Relaxed structures: In0.25Ga0.75As0.25Sb0.75/Al0.75Ga0.25As0.0625Sb0.9375 on GaSb(001)

Each layer is strained to the substrate's lattice, and an alloy is one quasirandom cell.

A superlattice of the two layers (Al19As9Ga22In7Sb39), relaxed in r2SCAN:
96
Lattice="8.6394 0 0 0 8.6394 0 0 0 36.6829" pbc="T T T"
Ga 4.247 4.374 0.791
In 4.432 8.616 0.777
Ga 0.08 4.363 0.89
In 8.503 8.632 0.91
Sb 6.436 4.324 2.321
As 2.211 4.43 2.254
Sb 2.2 8.538 2.398
As 6.408 0.007 2.506
In 2.272 2.283 3.822
Ga 2.27 6.362 3.844
Ga 6.369 6.531 3.823
Ga 6.372 2.112 3.856
Sb 8.56 2.159 5.346
As 4.342 6.452 5.273
Sb 8.62 6.453 5.252
As 4.411 2.163 5.37
Ga 4.374 4.335 6.668
Ga 4.348 8.601 6.678
Ga 8.593 4.338 6.806
Ga 8.623 8.595 6.806
Sb 2.189 4.386 8.191
Sb 2.191 8.551 8.23
Sb 6.453 4.328 8.302
Sb 6.461 8.628 8.346
Ga 2.174 6.457 9.825
In 2.162 2.159 9.86
Ga 6.462 2.204 9.866
Ga 6.469 6.437 9.852
Sb 4.324 6.404 11.361
Sb 8.636 6.412 11.372
Sb 4.399 2.25 11.486
Sb 8.548 2.244 11.498
Ga 4.259 4.372 13.027
In 4.441 8.605 13.045
Ga 0.063 4.373 13.069
In 8.491 8.606 13.112
As 2.197 4.418 14.446
Sb 6.445 4.347 14.552
Sb 2.18 8.549 14.619
As 6.426 8.622 14.757
In 2.255 2.295 16.047
Ga 2.262 6.352 16.04
Ga 6.382 2.117 16.065
Ga 6.38 6.523 16.096
Sb 0.014 6.443 17.504
As 4.311 6.448 17.507
As 4.415 2.175 17.583
Sb 8.55 2.179 17.584
Al 4.366 4.332 18.889
Al 4.32 8.615 18.855
Al 0.016 8.607 19.041
Al 8.603 4.337 19.098
Sb 2.221 4.318 20.493
Sb 2.219 8.634 20.509
Sb 6.437 8.601 20.505
Sb 6.424 4.351 20.577
Al 6.454 2.142 22.051
Al 2.192 2.164 22.052
Al 2.203 6.469 22.065
Ga 6.439 6.493 22.115
Sb 0.001 2.165 23.573
Sb 4.325 2.154 23.632
Sb 0.004 6.475 23.585
Sb 4.317 6.482 23.693
Al 0.001 0.004 25.13
Ga 8.636 4.318 25.131
Al 4.319 0.028 25.213
Al 4.322 4.289 25.209
Sb 2.129 0.026 26.713
Sb 6.511 0.02 26.721
Sb 2.123 4.293 26.717
Sb 6.516 4.3 26.723
Al 2.147 6.487 28.217
Ga 6.498 6.482 28.221
Al 2.042 2.152 28.312
Ga 6.579 2.157 28.297
Sb 4.325 2.151 29.745
Sb 4.329 6.492 29.749
As 8.632 2.147 29.751
Sb 8.634 6.493 29.766
Al 8.621 0.115 31.22
Al 0.005 4.207 31.163
Al 4.339 0.008 31.321
Al 4.312 4.315 31.272
Sb 6.513 4.286 32.737
Sb 2.128 0.029 32.807
Sb 2.122 4.298 32.778
Sb 6.512 0.028 32.867
Ga 6.526 6.413 34.293
Al 2.116 6.475 34.32
Al 2.142 2.174 34.38
Al 6.497 2.226 34.4
Sb 4.344 6.4 35.783
Sb 4.311 2.268 35.894
Sb 8.616 6.412 35.905
Sb 0.008 2.26 35.969
